Relaxed structures: F-43m InP(110) on I-42d CdSnP2(110)

2 cells of InP(110) on 1 of CdSnP2(110), with [1-12] along [1-11]; the film is strained by +0.4% and −1.8% in the plane and +0.8% along its normal. The learned potential PET-MAD placed the film on the substrate, for up to three pairs of terminations. DFT then relaxed up to 6 Å on each side of the interface, with the rest of the substrate held and the rest of the film rigid, and the same atoms of each slab alone.

The interface (11 Cd, 22 In, 44 P and 11 Sn atoms), relaxed in r2SCAN+rVV10:
88
Lattice="7.1345 0 0 -2.2365 6.7749 0 0 0 57.6" pbc="T T F"
P 2.388 6.079 6.544
P -0.136 2.598 6.817
Sn 6.722 0.167 7.341
Cd 2.161 3.69 7.318
Cd 1.385 6.757 8.854
Sn 5.981 3.425 8.971
P -1.054 5.945 8.966
P 3.621 2.551 9.052
P 0.04 2.584 11.047
Cd 7.121 0.014 11.114
Sn 2.427 3.386 11.102
P 2.462 5.911 11.08
P 3.601 2.514 13.139
Sn 3.567 0 13.171
Cd -1.118 3.388 13.171
P -1.046 5.955 13.204
P 2.521 5.955 15.229
Sn 0 0 15.261
P 0.034 2.514 15.294
Cd 2.449 3.388 15.261
P -1.084 5.902 17.319
Cd 3.567 0 17.351
P 3.64 2.567 17.384
Sn -1.118 3.388 17.351
Cd 0 0 19.441
P 0.072 2.567 19.409
Sn 2.449 3.388 19.441
P 2.483 5.902 19.474
Sn 3.567 0 21.531
P 3.601 2.514 21.499
Cd -1.118 3.388 21.531
P -1.046 5.955 21.564
Cd 2.452 3.383 23.621
P 2.521 5.946 23.58
Sn 4.893 6.774 23.615
P 0.037 2.518 23.66
P 3.627 2.544 25.748
Sn 5.994 3.397 25.701
P -1.07 5.911 25.662
Cd 1.343 6.752 25.695
P 0.086 2.543 27.763
Sn 2.47 3.456 27.788
P 2.488 5.932 27.798
Cd 4.888 6.728 27.773
P 3.623 2.518 29.853
In -1.106 3.443 29.865
P -1.084 5.955 29.883
In 1.307 6.714 29.877
P 0.041 2.527 31.952
In 2.432 3.397 31.959
P 2.506 5.937 31.982
In -2.226 6.759 31.971
P 3.615 2.538 34.046
In 6.014 3.383 34.051
P -1.066 5.922 34.07
In 1.325 6.772 34.062
P 0.046 2.537 36.149
In 2.445 3.381 36.15
P 2.495 5.925 36.149
In 4.894 6.768 36.15
P 3.613 2.537 38.248
In 6.012 3.381 38.248
P -1.072 5.925 38.248
In 1.326 6.768 38.248
P 0.046 2.537 40.346
In 2.445 3.381 40.346
P 2.495 5.925 40.346
In 4.894 6.768 40.346
P 3.613 2.537 42.444
In 6.012 3.381 42.444
P -1.072 5.925 42.444
In 1.326 6.768 42.444
P 0.046 2.537 44.542
In 2.445 3.381 44.543
P 2.495 5.925 44.542
In 4.894 6.768 44.543
In 3.545 0.008 46.605
In 5.994 3.395 46.605
P 3.588 2.555 46.664
P -1.097 5.943 46.664
P 0.041 2.544 48.711
P 2.49 5.931 48.711
In 7.12 0.004 48.812
In 2.435 3.392 48.812
In 3.223 0.24 50.403
In 5.672 3.627 50.403
P 3.457 2.651 51.056
P -1.228 6.038 51.056

The strained slab of F-43m InP(110) alone (22 In and 22 P atoms), relaxed in r2SCAN+rVV10:
44
Lattice="7.1345 0 0 -2.2365 6.7749 0 0 0 34.56" pbc="T T F"
P 3.453 2.653 6.558
P -1.233 6.04 6.558
In 3.223 0.24 7.217
In 5.672 3.627 7.217
In 2.445 3.382 8.801
In 4.894 6.769 8.801
P 0.043 2.539 8.914
P 2.492 5.927 8.914
In 3.546 0.007 11.016
P 3.588 2.555 10.962
In 5.995 3.394 11.016
P -1.098 5.943 10.961
P 0.046 2.537 13.085
In 2.445 3.381 13.085
P 2.495 5.925 13.085
In 4.894 6.768 13.085
P 3.613 2.537 15.183
In 6.012 3.381 15.183
P -1.072 5.925 15.183
In 1.326 6.768 15.183
P 0.046 2.537 17.281
In 2.445 3.381 17.281
P 2.495 5.925 17.281
In 4.894 6.768 17.281
P 3.613 2.537 19.379
In 6.012 3.381 19.38
P -1.072 5.925 19.379
In 1.326 6.768 19.38
P 0.046 2.537 21.477
In 2.445 3.381 21.478
P 2.495 5.925 21.477
In 4.894 6.768 21.478
In 3.545 0.008 23.54
In 5.994 3.395 23.54
P 3.588 2.555 23.599
P -1.097 5.943 23.599
P 0.041 2.544 25.646
P 2.49 5.931 25.646
In 7.12 0.004 25.747
In 2.435 3.392 25.747
In 3.223 0.24 27.338
In 5.672 3.627 27.338
P 3.457 2.651 27.991
P -1.228 6.038 27.991
